Relaxed surfaces of SbInO4 (P21/c)

Miller indices refer to the conventional cell with roughly a = 5.7 Å, b = 4.8 Å, c = 5.7 Å, beta = 111.7°. A slab's termination, or an adsorbate's site, needn't be the most stable one. Unless it was free, the lattice is the bulk crystal's, which may come from another functional.

A (11-1) slab (8 In, 32 O and 8 Sb atoms), relaxed in r2SCAN+rVV10:
48
Lattice="6.4603 0 0 3.1785 6.7108 0 0 0 27.1112" pbc="T T F"
O 4.611 6.423 7.112
O 4.982 0.153 7.195
In 3.188 0.013 8.192
O 3.073 2.201 8.248
O 6.585 4.56 8.294
O 6.563 2.065 8.376
Sb 3.194 6.71 8.364
In 4.823 3.395 8.612
O 3.042 4.665 8.621
Sb 8.031 3.345 8.706
O 1.523 0.037 9.684
O 4.964 0.128 9.804
O 7.971 3.25 10.625
O 4.965 3.481 10.696
In 1.652 0.063 11.758
Sb 4.875 0.06 11.765
O 3.384 1.318 11.778
O 6.572 5.395 11.762
O 3.095 5.529 11.929
O 6.359 1.42 11.991
In 3.247 3.419 12.036
Sb 6.449 3.412 11.98
O 7.947 3.369 13.208
O 4.981 3.54 13.311
O 7.94 6.695 13.801
O 1.795 0.155 13.904
Sb 3.293 0.112 15.131
In 6.495 0.105 15.075
O 3.384 2.105 15.12
O 3.366 4.706 15.182
O 6.358 2.206 15.333
Sb 4.867 3.464 15.346
O 6.348 4.84 15.35
In 8.09 3.461 15.353
O 4.778 0.043 16.416
O 1.771 0.274 16.486
O 4.778 3.396 17.307
O 1.759 3.487 17.428
Sb 1.711 0.179 18.406
In 4.919 0.129 18.499
O 3.418 5.57 18.49
O 3.179 1.459 18.735
Sb 3.267 3.525 18.747
O 6.336 5.675 18.817
O 6.669 1.323 18.863
In 6.554 3.511 18.919
O 4.76 3.371 19.916
O 1.849 3.812 19.999

A (10-1) slab (6 In, 24 O and 6 Sb atoms), relaxed in r2SCAN+rVV10:
36
Lattice="4.7849 0 0 0 6.4603 0 0 0 27.9614" pbc="T T F"
O 4.212 1.461 7
O 3.889 5.01 7.135
In 4.656 3.244 7.988
Sb 4.692 6.448 8.122
O 1.006 4.953 8.836
O 1.064 1.483 8.95
O 3.229 3.068 9.533
O 3.447 0.1 9.633
In 2.355 4.804 10.445
Sb 2.35 1.588 10.455
O 1.321 3.077 11.331
O 1.516 0.077 11.365
O 3.7 1.692 11.939
O 3.926 4.674 11.868
Sb 4.744 3.178 12.804
In 4.746 6.408 12.803
O 0.792 1.682 13.728
O 0.994 4.662 13.685
O 3.184 6.264 14.234
O 3.386 3.284 14.276
In 2.354 1.538 15.158
Sb 2.351 4.768 15.157
O 1.307 6.254 16.022
O 1.533 3.272 16.093
O 3.909 1.408 16.597
O 3.713 4.869 16.63
In 4.747 3.142 17.516
Sb 4.743 6.358 17.506
O 1.055 1.386 18.328
O 0.836 4.878 18.428
O 3.456 0.003 19.011
O 3.398 2.993 19.125
Sb 2.299 1.498 19.839
In 2.263 4.702 19.973
O 1.497 2.936 20.827
O 1.82 0.025 20.961

A (010) slab (6 In, 24 O and 6 Sb atoms), relaxed in r2SCAN+rVV10:
36
Lattice="5.6783 0 0 2.062 5.3534 0 0 0 28.3639" pbc="T T F"
O 3.542 4.564 7.118
O 5.397 1.586 7.174
In 3.949 2.76 8.123
Sb 0.112 0.016 8.192
O 2.015 3.53 8.913
O 4.048 0.681 9.12
O 1.25 0.744 9.61
O 4.93 3.569 9.819
Sb 2.875 0.018 10.579
In 1.059 2.708 10.608
O 2.815 1.786 11.394
O 6.525 4.659 11.588
O 3.679 4.656 11.976
O 5.655 1.795 12.184
Sb 0.036 0.025 12.987
In 3.898 2.7 12.98
O 2.145 3.607 13.791
O 4.127 0.748 13.991
O 1.287 0.748 14.373
O 4.984 3.607 14.572
Sb 2.875 0.025 15.377
In 1.059 2.7 15.384
O 2.815 1.795 16.18
O 6.519 4.656 16.388
O 3.686 4.659 16.775
O 5.654 1.786 16.97
Sb 0.036 0.018 17.785
In 3.898 2.708 17.756
O 2.091 3.569 18.544
O 4.089 0.744 18.754
O 1.209 0.681 19.244
O 4.854 3.53 19.451
Sb 2.951 0.016 20.172
In 1.11 2.76 20.241
O 2.558 1.586 21.19
O 6.381 4.564 21.246

A (11-1) slab (12 In, 48 O and 12 Sb atoms), relaxed in r2SCAN+rVV10 with the first 24 atoms held:
72
Lattice="6.4603 0 0 3.1785 6.7108 0 0 0 33.821" pbc="T T F"
O 7.947 6.708 13.88
O 1.785 0.176 13.993
O 3.385 2.113 15.141
O 3.374 4.707 15.149
Sb 3.282 0.112 15.233
In 6.512 0.112 15.233
Sb 4.871 3.468 15.233
In 8.101 3.468 15.233
O 6.368 2.229 15.317
O 6.357 4.823 15.325
O 4.779 0.049 16.474
O 1.796 0.228 16.586
O 4.768 3.409 17.235
O 1.785 3.588 17.347
O 6.656 1.408 18.504
O 3.385 5.525 18.496
Sb 1.693 0.169 18.588
In 4.923 0.169 18.588
Sb 3.282 3.524 18.588
In 6.512 3.524 18.588
O 3.179 1.524 18.68
O 6.368 5.64 18.672
O 4.779 3.461 19.829
O 1.796 3.639 19.941
O 4.618 6.376 7.189
O 4.987 0.145 7.252
O 3.079 2.214 8.181
In 3.196 0.021 8.263
O 6.597 4.563 8.251
Sb 0.017 0 8.43
O 6.565 2.065 8.354
In 4.828 3.415 8.544
Sb 8.034 3.343 8.663
O 3.043 4.665 8.674
O 1.525 0.082 9.75
O 4.96 0.13 9.864
O 7.965 3.245 10.581
O 4.976 3.477 10.635
In 1.649 0.08 11.844
Sb 4.872 0.063 11.842
O 3.383 1.325 11.825
O 6.565 5.398 11.784
In 3.248 3.431 11.945
Sb 6.451 3.413 11.923
O 6.353 1.43 12.006
O 3.098 5.534 11.958
O 7.958 3.362 13.136
O 4.973 3.545 13.243
O 1.59 0.091 20.578
O 5.066 0.274 20.685
O 6.671 2.207 21.815
Sb 0.113 0.224 21.898
In 3.315 0.205 21.876
O 6.644 4.814 21.864
O 3.18 2.312 21.996
In 4.915 3.556 21.977
Sb 8.152 3.573 21.979
O 3.177 4.949 22.037
O 1.588 0.159 23.186
O 5.059 0.392 23.24
O 8.064 3.506 23.957
O 5.039 3.554 24.071
O 6.699 5.683 25.147
Sb 4.99 0.293 25.158
In 1.735 0.221 25.277
Sb 6.547 3.636 25.391
O 6.459 1.572 25.467
O 3.485 1.423 25.64
In 3.368 3.616 25.558
O 3.145 5.785 25.57
O 8.037 3.491 26.569
O 5.124 3.971 26.632
